Relaxed structures from a DFT study of the aqueous cleavage of the Ga-P bond of Ga(OH)2(H2O)-PH2 (a cluster model of GaP) by acid hydrolysis with H3O⁺; no further explicit waters, hydrolysis

They can include metastable forms and fragments. Learned potentials proposed many of the starting structures.

The reactants' complex (1 Ga, 9 H, 4 O and 1 P atoms, charge +1, singlet), relaxed in B3LYP-D4 in a continuum of water:
15
pbc="F F F"
O 0.15 -0.807 -2.247
Ga 0.107 0.491 -0.961
O 1.597 -0.202 0.18
O -1.324 -0.211 0.27
P 0.128 2.795 -1.175
O 0.192 -1.875 1.732
H -0.254 -0.506 -3.075
H 2.095 0.476 0.668
H -0.968 -0.884 0.914
H -1.772 0.475 0.794
H -0.933 2.781 -2.122
H -0.727 2.98 -0.054
H 0.228 -1.815 2.701
H 1.282 -0.872 0.848
H 0.201 -2.825 1.527

The products' complex (1 Ga, 9 H, 4 O and 1 P atoms, charge +1, singlet), relaxed in B3LYP-D4 in a continuum of water:
15
pbc="F F F"
O -2.306 -2.169 0.036
Ga -1.014 -1.006 0.521
O -1.297 0.712 -0.365
O 0.534 -1.691 -0.494
P 1.585 2.15 -0.412
O -0.415 -0.477 2.14
H -3.034 -2.196 0.676
H -0.468 1.269 -0.434
H 0.35 -2.08 -1.369
H 1.286 -1.079 -0.607
H 2.078 2.874 0.701
H 2.071 3.025 -1.413
H 2.643 1.211 -0.481
H -1.693 0.675 -1.255
H -0.319 -1.219 2.757

An intermediate (1 Ga, 9 H, 4 O and 1 P atoms, charge +1, singlet), relaxed in B3LYP-D4 in a continuum of water:
15
pbc="F F F"
O -0.074 0.349 1.515
Ga 0.052 -0.812 -0.074
O 0.157 -2.543 0.479
O -2.296 1.522 0.929
P 2.026 0.007 -1.163
O -1.511 -0.351 -0.917
H -0.929 0.903 1.456
H 1.047 -2.78 0.783
H -2.222 2.454 0.672
H 1.956 1.36 -1.528
H 3.189 -0.096 -0.383
H 2.335 -0.67 -2.354
H -2.246 1.006 0.088
H -0.07 -0.115 2.371
H -1.413 -0.234 -1.874
